Relaxed structures from a DFT study of interstitial Ta at the Frank partial of interstitial type in Si (Fd-3m)

They can include metastable forms and reference structures, such as a clean host or a free molecule. Learned potentials proposed many of the starting structures, and made any amorphous part.

The defect in the dipole's cell (Si624Ta, net moment 1 μB), relaxed in r2SCAN:
625
Lattice="20.0514 -20.3168 -0.0005 20.2121 20.3168 -0.0013 0 0 15.3992" pbc="T T T"
Si 25.355 -12.411 0.017
Si 18.644 -9.76 0.019
Si 14.138 -9.116 0.007
Si 20.89 -9.028 0.035
Si 14.144 -6.735 0.043
Si 28.07 3.072 0.026
Si 25.597 6.78 0.031
Si 18.81 9.019 0.034
Si 25.605 9.18 -0.001
Si 21.059 9.766 0.013
Si 14.335 12.399 0.02
Si 25.368 -10.072 0.05
Si 27.654 -9.552 0.092
Si 27.646 -7.176 0.099
Si 20.903 -6.683 0.071
Si 29.92 -6.637 0.098
Si 23.177 -6.02 0.085
Si 16.377 -5.881 0.064
Si 29.943 -4.267 0.102
Si 23.201 -3.656 0.119
Si 16.385 -3.506 0.112
Si 25.478 -2.988 0.127
Si 11.8 -2.797 0.119
Si 18.661 -2.736 0.116
Si 21.054 2.742 0.11
Si 23.339 3.517 0.096
Si 16.463 3.604 0.129
Si 23.36 5.901 0.056
Si 16.508 5.979 0.091
Si 9.783 6.551 0.125
Si 18.789 6.667 0.069
Si 12.049 7.128 0.111
Si 12.047 9.506 0.091
Si 14.327 10.053 0.053
Si 25.326 -0.595 0.193
Si 18.706 -0.365 0.177
Si 20.978 0.37 0.168
Si 14.175 2.894 0.16
Si 9.76 4.157 0.172
Si 27.563 -0.025 0.296
Si 14.176 0.477 0.273
Si 11.913 -0.288 0.424
Si 8.286 -1.331 1.474
Si 5.998 -1.133 1.602
Si 33.671 -1.112 1.685
Si 5.939 1.128 1.66
Si 33.686 1.152 1.653
Si 31.441 1.551 1.732
Si 3.827 1.952 1.749
Si 22.065 18.348 1.742
Si 19.724 -19.147 1.768
Si 6.384 -4.757 1.844
Si 8.502 -3.623 1.843
Si 35.795 -1.933 1.758
Ta 28.914 1.343 1.811
Si 37.79 1.988 1.759
Si 22.124 16.006 1.839
Si 19.915 19.158 1.765
Si 24.114 -16.067 1.875
Si 17.558 -15.986 1.853
Si 19.754 -15.204 1.865
Si 26.443 -13.262 1.942
Si 13.117 -13.115 1.882
Si 19.753 -12.873 1.904
Si 15.295 -12.182 1.899
Si 21.988 -12.154 1.921
Si 15.288 -9.831 1.932
Si 10.822 -9.525 1.898
Si 17.514 -9 1.949
Si 10.865 -7.158 1.891
Si 33.315 -4.726 1.9
Si 35.609 -4.24 1.875
Si 31.236 3.864 1.91
Si 6.36 4.731 1.9
Si 33.37 4.888 1.861
Si 28.879 7.282 1.898
Si 22.213 9.025 1.939
Si 28.902 9.646 1.896
Si 24.441 9.885 1.919
Si 17.706 12.155 1.919
Si 24.441 12.245 1.886
Si 19.941 12.882 1.897
Si 26.619 13.235 1.868
Si 13.248 13.259 1.943
Si 19.929 15.215 1.859
Si 28.743 -10.459 2.022
Si 22.006 -9.821 1.958
Si 24.283 -9.207 1.978
Si 31.006 -7.528 2.027
Si 24.297 -6.848 2.008
Si 17.522 -6.642 1.986
Si 26.581 -6.243 2.029
Si 12.985 -6.002 1.973
Si 19.781 -5.884 2.001
Si 12.971 -3.574 2.035
Si 19.808 -3.522 2.038
Si 22.092 -2.808 2.049
Si 15.232 -2.724 2.045
Si 24.514 2.712 2.006
Si 19.902 3.525 2.032
Si 26.77 3.603 1.962
Si 19.936 5.89 1.995
Si 26.788 6.061 1.953
Si 13.118 6.199 2.039
Si 22.202 6.661 1.974
Si 15.398 6.824 2.013
Si 8.697 7.481 2.036
Si 15.417 9.188 1.98
Si 17.692 9.818 1.956
Si 10.962 10.417 2.021
Si 26.604 -3.842 2.057
Si 28.931 -3.361 2.083
Si 22.106 -0.429 2.102
Si 24.367 0.312 2.136
Si 17.574 0.425 2.112
Si 17.61 2.8 2.056
Si 10.795 3.153 2.132
Si 13.077 3.795 2.076
Si 15.307 -0.333 2.17
Si 10.871 0.719 2.426
Si 28.964 -1.052 2.584
Si 8.815 -0.064 3.337
Si 5.017 -1.922 3.549
Si 30.865 0.137 3.547
Si 32.522 -1.564 3.63
Si 7.138 1.596 3.581
Si 34.639 1.971 3.603
Si 20.739 -18.344 3.697
Si 2.859 -1.159 3.657
Si 36.805 -1.135 3.684
Si 2.825 1.153 3.674
Si 36.789 1.181 3.678
Si 18.895 18.357 3.693
Si 20.826 -16.003 3.786
Si 23.045 -15.27 3.803
Si 16.48 -15.209 3.788
Si 23.078 -12.957 3.844
Si 16.439 -12.887 3.822
Si 18.651 -12.094 3.835
Si 11.982 -10.156 3.827
Si 7.58 -7.679 3.801
Si 9.712 -6.515 3.807
Si 5.177 -4.21 3.759
Si 9.728 -4.131 3.792
Si 32.241 -3.867 3.828
Si 28.076 2.909 3.848
Si 7.444 3.878 3.822
Si 34.523 4.267 3.781
Si 30.008 4.388 3.822
Si 30.045 6.725 3.837
Si 32.171 7.819 3.814
Si 25.606 9.175 3.842
Si 27.75 10.277 3.822
Si 21.056 12.108 3.824
Si 23.269 12.918 3.806
Si 16.613 12.96 3.841
Si 23.223 15.241 3.769
Si 16.633 15.276 3.802
Si 18.85 16.013 3.779
Si 25.358 -12.406 3.868
Si 25.373 -10.065 3.903
Si 18.65 -9.755 3.871
Si 27.659 -9.542 3.943
Si 14.137 -9.116 3.861
Si 20.897 -9.019 3.887
Si 14.145 -6.735 3.896
Si 20.916 -6.672 3.922
Si 23.192 -6.001 3.937
Si 16.377 -5.88 3.916
Si 23.356 3.51 3.928
Si 23.364 5.895 3.894
Si 16.509 5.979 3.94
Si 18.79 6.667 3.917
Si 25.6 6.773 3.871
Si 18.81 9.019 3.882
Si 12.046 9.507 3.944
Si 21.06 9.766 3.86
Si 14.327 10.053 3.903
Si 14.335 12.399 3.869
Si 27.655 -7.163 3.957
Si 29.93 -6.616 3.978
Si 29.944 -4.237 4.032
Si 23.228 -3.632 3.968
Si 16.386 -3.505 3.963
Si 25.51 -2.943 3.992
Si 11.8 -2.797 3.97
Si 18.663 -2.735 3.968
Si 18.711 -0.365 4.03
Si 20.986 0.369 4.022
Si 21.065 2.741 3.954
Si 14.175 2.894 4.009
Si 16.464 3.604 3.978
Si 9.759 4.157 4.023
Si 9.782 6.551 3.976
Si 12.049 7.129 3.961
Si 25.508 -0.545 4.059
Si 14.176 0.476 4.123
Si 27.788 0.1 4.196
Si 11.913 -0.288 4.274
Si 8.281 -1.331 5.325
Si 5.992 -1.132 5.454
Si 5.934 1.128 5.512
Si 33.681 1.176 5.519
Si 31.402 1.416 5.466
Si 19.726 -19.147 5.621
Si 35.817 -1.938 5.617
Si 33.711 -1.088 5.569
Si 3.821 1.952 5.603
Si 37.793 1.987 5.616
Si 22.062 18.349 5.591
Si 19.912 19.158 5.616
Si 24.114 -16.067 5.726
Si 17.563 -15.986 5.707
Si 19.758 -15.202 5.718
Si 13.097 -13.166 5.735
Si 10.815 -9.534 5.749
Si 10.861 -7.164 5.743
Si 6.381 -4.755 5.695
Si 35.618 -4.242 5.728
Si 8.5 -3.623 5.694
Si 31.193 3.725 5.708
Si 6.36 4.732 5.75
Si 33.319 4.824 5.71
Si 24.44 12.243 5.733
Si 19.941 12.881 5.746
Si 26.616 13.237 5.719
Si 19.929 15.214 5.708
Si 22.123 16.007 5.687
Si 26.443 -13.262 5.792
Si 19.758 -12.87 5.756
Si 15.278 -12.206 5.752
Si 21.992 -12.149 5.772
Si 15.28 -9.85 5.782
Si 22.013 -9.814 5.809
Si 24.289 -9.194 5.829
Si 17.508 -9.008 5.8
Si 17.522 -6.647 5.836
Si 12.981 -6.006 5.823
Si 33.325 -4.728 5.756
Si 24.518 2.715 5.848
Si 26.799 3.55 5.803
Si 19.938 5.89 5.842
Si 26.771 6.018 5.782
Si 22.206 6.657 5.817
Si 28.845 7.272 5.756
Si 22.213 9.022 5.785
Si 15.418 9.188 5.83
Si 28.893 9.638 5.755
Si 17.693 9.817 5.805
Si 24.441 9.881 5.764
Si 17.707 12.154 5.768
Si 13.252 13.258 5.796
Si 28.745 -10.457 5.872
Si 31.009 -7.528 5.889
Si 24.309 -6.832 5.859
Si 26.591 -6.219 5.882
Si 19.784 -5.883 5.85
Si 26.626 -3.811 5.911
Si 12.969 -3.576 5.885
Si 19.814 -3.52 5.887
Si 22.103 -2.802 5.897
Si 15.23 -2.726 5.895
Si 22.144 -0.425 5.94
Si 17.613 2.8 5.903
Si 19.907 3.526 5.876
Si 13.078 3.794 5.925
Si 13.119 6.198 5.888
Si 15.399 6.824 5.862
Si 8.697 7.483 5.886
Si 10.964 10.416 5.876
Si 28.905 -3.169 5.965
Si 15.306 -0.334 6.02
Si 24.421 0.32 5.972
Si 17.572 0.424 5.96
Si 10.796 3.153 5.982
Si 28.845 -0.729 6.255
Si 10.87 0.719 6.274
Si 8.815 -0.062 7.184
Si 30.839 0.1 7.284
Si 5.009 -1.919 7.402
Si 7.139 1.596 7.429
Si 32.511 -1.57 7.488
Si 2.848 -1.16 7.512
Si 36.814 -1.137 7.547
Si 2.817 1.153 7.529
Si 36.792 1.177 7.537
Si 34.643 1.959 7.468
Si 18.901 18.356 7.55
Si 20.729 -18.346 7.557
Si 20.828 -16.004 7.638
Si 16.469 -15.214 7.636
Si 5.173 -4.206 7.609
Si 9.725 -4.131 7.642
Si 34.51 4.255 7.628
Si 23.221 15.242 7.618
Si 18.853 16.011 7.631
Si 23.046 -15.269 7.654
Si 23.08 -12.956 7.694
Si 16.438 -12.892 7.672
Si 25.36 -12.404 7.718
Si 18.65 -12.093 7.684
Si 11.96 -10.203 7.672
Si 18.653 -9.753 7.72
Si 14.12 -9.144 7.708
Si 20.901 -9.012 7.736
Si 7.575 -7.678 7.653
Si 14.136 -6.754 7.743
Si 9.709 -6.517 7.656
Si 32.242 -3.867 7.677
Si 7.445 3.877 7.671
Si 29.97 4.201 7.656
Si 23.359 5.897 7.743
Si 29.996 6.592 7.662
Si 25.598 6.763 7.71
Si 32.128 7.752 7.658
Si 18.81 9.019 7.731
Si 25.603 9.168 7.687
Si 21.06 9.764 7.708
Si 27.744 10.278 7.675
Si 21.055 12.108 7.674
Si 14.338 12.398 7.721
Si 23.267 12.919 7.654
Si 16.616 12.958 7.693
Si 16.638 15.274 7.655
Si 25.375 -10.062 7.751
Si 27.661 -9.537 7.792
Si 27.656 -7.156 7.803
Si 20.924 -6.662 7.771
Si 29.921 -6.58 7.817
Si 23.203 -5.981 7.786
Si 16.371 -5.89 7.764
Si 23.245 -3.605 7.82
Si 16.383 -3.511 7.811
Si 25.532 -2.902 7.843
Si 11.798 -2.798 7.819
Si 18.662 -2.738 7.815
Si 21.067 2.743 7.8
Si 27.925 2.809 7.785
Si 23.356 3.514 7.776
Si 16.466 3.605 7.826
Si 16.51 5.98 7.789
Si 9.783 6.55 7.825
Si 18.792 6.667 7.765
Si 12.051 7.125 7.811
Si 12.049 9.501 7.793
Si 14.329 10.052 7.754
Si 29.933 -4.182 7.855
Si 25.531 -0.48 7.942
Si 18.718 -0.366 7.871
Si 20.997 0.371 7.857
Si 14.176 2.893 7.858
Si 9.759 4.157 7.872
Si 14.173 0.476 7.97
Si 11.911 -0.289 8.123
Si 27.793 0.287 8.103
Si 8.284 -1.329 9.172
Si 5.995 -1.132 9.301
Si 31.353 1.367 9.279
Si 33.701 -1.101 9.424
Si 5.937 1.128 9.36
Si 33.642 1.162 9.363
Si 22.053 18.348 9.45
Si 19.711 -19.148 9.482
Si 6.379 -4.751 9.543
Si 8.498 -3.621 9.542
Si 35.811 -1.938 9.475
Si 3.825 1.952 9.45
Si 37.774 1.981 9.484
Si 22.123 16.005 9.54
Si 19.899 19.157 9.481
Si 24.115 -16.067 9.575
Si 17.557 -15.991 9.554
Si 19.753 -15.204 9.566
Si 26.444 -13.263 9.641
Si 13.084 -13.181 9.579
Si 19.756 -12.873 9.604
Si 15.268 -12.214 9.597
Si 21.991 -12.15 9.621
Si 15.275 -9.857 9.629
Si 10.812 -9.549 9.595
Si 17.504 -9.012 9.647
Si 10.858 -7.173 9.589
Si 33.323 -4.73 9.604
Si 35.617 -4.243 9.577
Si 31.19 3.678 9.561
Si 6.361 4.731 9.599
Si 33.307 4.809 9.559
Si 28.847 7.235 9.595
Si 22.211 9.023 9.636
Si 28.894 9.614 9.593
Si 24.438 9.883 9.609
Si 17.707 12.155 9.621
Si 24.438 12.244 9.58
Si 19.942 12.881 9.598
Si 26.612 13.243 9.567
Si 13.251 13.257 9.645
Si 19.929 15.214 9.561
Si 28.745 -10.459 9.719
Si 22.011 -9.816 9.657
Si 24.287 -9.195 9.677
Si 31.007 -7.527 9.717
Si 24.307 -6.833 9.707
Si 17.518 -6.651 9.684
Si 26.588 -6.221 9.729
Si 12.979 -6.014 9.671
Si 19.78 -5.884 9.698
Si 12.967 -3.581 9.732
Si 19.81 -3.521 9.735
Si 22.097 -2.797 9.745
Si 15.228 -2.729 9.742
Si 24.487 2.735 9.723
Si 19.91 3.526 9.726
Si 26.745 3.598 9.698
Si 19.937 5.89 9.691
Si 26.74 6.042 9.655
Si 13.12 6.196 9.738
Si 22.203 6.658 9.669
Si 15.4 6.824 9.713
Si 8.698 7.481 9.734
Si 15.419 9.189 9.681
Si 17.694 9.817 9.656
Si 10.963 10.417 9.715
Si 26.623 -3.814 9.756
Si 28.901 -3.174 9.812
Si 22.119 -0.42 9.794
Si 24.383 0.338 9.829
Si 17.57 0.423 9.801
Si 17.614 2.799 9.752
Si 10.796 3.153 9.831
Si 13.079 3.793 9.774
Si 15.304 -0.336 9.864
Si 28.818 -0.729 10.119
Si 10.871 0.719 10.123
Si 8.816 -0.063 11.034
Si 5.017 -1.92 11.249
Si 30.809 0.103 11.153
Si 32.484 -1.567 11.342
Si 7.141 1.596 11.278
Si 34.576 1.946 11.331
Si 20.738 -18.345 11.402
Si 2.859 -1.159 11.358
Si 36.777 -1.139 11.418
Si 2.824 1.153 11.376
Si 36.741 1.176 11.397
Si 18.874 18.358 11.414
Si 20.827 -16.004 11.485
Si 23.045 -15.271 11.502
Si 16.465 -15.22 11.481
Si 23.077 -12.959 11.542
Si 16.433 -12.896 11.516
Si 18.646 -12.098 11.53
Si 11.959 -10.202 11.522
Si 7.576 -7.679 11.494
Si 9.709 -6.516 11.502
Si 5.175 -4.207 11.46
Si 9.725 -4.131 11.488
Si 32.239 -3.87 11.526
Si 7.446 3.878 11.52
Si 29.973 4.194 11.505
Si 34.506 4.247 11.474
Si 29.999 6.588 11.511
Si 32.129 7.752 11.503
Si 25.595 9.188 11.541
Si 27.746 10.277 11.512
Si 21.057 12.107 11.525
Si 23.27 12.915 11.505
Si 16.613 12.961 11.545
Si 23.223 15.239 11.468
Si 16.633 15.278 11.507
Si 18.849 16.013 11.483
Si 25.358 -12.408 11.566
Si 25.371 -10.068 11.599
Si 18.649 -9.757 11.567
Si 27.657 -9.547 11.639
Si 14.12 -9.144 11.556
Si 20.897 -9.018 11.584
Si 27.65 -7.17 11.647
Si 14.135 -6.754 11.592
Si 20.916 -6.668 11.619
Si 29.92 -6.613 11.649
Si 23.195 -5.99 11.634
Si 16.369 -5.891 11.612
Si 27.916 2.814 11.637
Si 23.342 3.522 11.649
Si 23.351 5.906 11.603
Si 16.511 5.979 11.64
Si 18.793 6.665 11.617
Si 25.581 6.796 11.572
Si 18.811 9.018 11.583
Si 12.048 9.503 11.637
Si 21.061 9.764 11.56
Si 14.327 10.055 11.604
Si 14.335 12.402 11.574
Si 29.937 -4.232 11.672
Si 23.231 -3.615 11.667
Si 16.38 -3.513 11.66
Si 25.515 -2.919 11.685
Si 11.799 -2.799 11.667
Si 18.657 -2.739 11.663
Si 18.698 -0.367 11.718
Si 20.966 0.373 11.703
Si 21.055 2.745 11.661
Si 14.176 2.893 11.707
Si 16.466 3.603 11.676
Si 9.76 4.157 11.722
Si 9.783 6.55 11.674
Si 12.051 7.126 11.658
Si 25.485 -0.498 11.779
Si 14.177 0.476 11.82
Si 27.729 0.269 11.948
Si 11.914 -0.289 11.971
Si 8.286 -1.331 13.022
Si 5.997 -1.132 13.151
Si 5.941 1.128 13.21
Si 33.554 1.17 13.236
Si 31.247 1.36 13.218
Si 19.718 -19.148 13.321
Si 35.742 -1.923 13.346
Si 33.61 -1.092 13.315
Si 3.829 1.952 13.299
Si 37.781 1.984 13.314
Si 22.066 18.347 13.292
Si 19.916 19.157 13.319
Si 24.114 -16.067 13.424
Si 17.558 -15.99 13.4
Si 19.753 -15.206 13.413
Si 13.092 -13.169 13.423
Si 15.274 -12.21 13.442
Si 10.815 -9.535 13.443
Si 10.86 -7.164 13.436
Si 6.383 -4.756 13.393
Si 35.609 -4.236 13.428
Si 8.501 -3.623 13.392
Si 31.195 3.697 13.416
Si 6.36 4.731 13.449
Si 33.313 4.82 13.4
Si 28.855 7.262 13.437
Si 28.894 9.632 13.435
Si 24.44 12.245 13.436
Si 19.942 12.881 13.447
Si 26.617 13.237 13.416
Si 19.929 15.213 13.41
Si 22.124 16.004 13.388
Si 26.443 -13.263 13.491
Si 19.752 -12.876 13.451
Si 21.986 -12.157 13.469
Si 15.277 -9.853 13.477
Si 22.003 -9.825 13.506
Si 24.278 -9.212 13.525
Si 17.505 -9.012 13.495
Si 17.516 -6.651 13.533
Si 12.981 -6.007 13.52
Si 19.777 -5.889 13.547
Si 33.318 -4.721 13.458
Si 26.758 3.631 13.534
Si 19.936 5.891 13.547
Si 26.746 6.066 13.496
Si 22.202 6.662 13.528
Si 22.211 9.026 13.49
Si 15.418 9.188 13.53
Si 17.694 9.816 13.505
Si 24.439 9.885 13.469
Si 17.707 12.154 13.47
Si 13.246 13.263 13.499
Si 28.743 -10.461 13.569
Si 31.006 -7.539 13.561
Si 24.289 -6.854 13.554
Si 26.569 -6.256 13.574
Si 26.593 -3.861 13.593
Si 12.968 -3.577 13.582
Si 19.803 -3.526 13.584
Si 28.883 -3.286 13.609
Si 22.088 -2.807 13.594
Si 15.229 -2.727 13.593
Si 22.079 -0.427 13.632
Si 24.327 0.325 13.649
Si 24.497 2.727 13.585
Si 17.608 2.799 13.605
Si 19.9 3.526 13.582
Si 13.078 3.795 13.624
Si 13.119 6.199 13.588
Si 15.399 6.824 13.562
Si 8.697 7.48 13.584
Si 10.963 10.409 13.563
Si 15.305 -0.334 13.718
Si 17.57 0.424 13.658
Si 10.797 3.153 13.681
Si 28.745 -0.895 13.884
Si 10.873 0.719 13.973
Si 8.818 -0.064 14.884
Si 5.019 -1.922 15.099
Si 30.545 0.12 15.104
Si 7.143 1.596 15.129
Si 34.613 1.971 15.134
Si 20.739 -18.345 15.246
Si 32.343 -1.514 15.228
Si 2.861 -1.16 15.206
Si 36.808 -1.135 15.239
Si 2.826 1.152 15.223
Si 36.768 1.181 15.23
Si 18.897 18.357 15.245
Si 20.826 -16.004 15.334
Si 16.473 -15.213 15.33
Si 7.581 -7.68 15.347
Si 5.177 -4.21 15.309
Si 9.728 -4.131 15.34
Si 34.512 4.266 15.318
Si 23.223 15.241 15.319
Si 18.849 16.012 15.33
Si 23.044 -15.271 15.352
Si 23.075 -12.96 15.392
Si 16.434 -12.89 15.366
Si 18.646 -12.099 15.38
Si 11.983 -10.151 15.371
Si 9.713 -6.516 15.354
Si 32.23 -3.846 15.378
Si 7.445 3.878 15.371
Si 30.066 4.394 15.356
Si 30.065 6.727 15.354
Si 32.18 7.826 15.351
Si 27.752 10.275 15.366
Si 21.056 12.109 15.375
Si 23.269 12.918 15.357
Si 16.613 12.961 15.391
Si 16.632 15.277 15.352
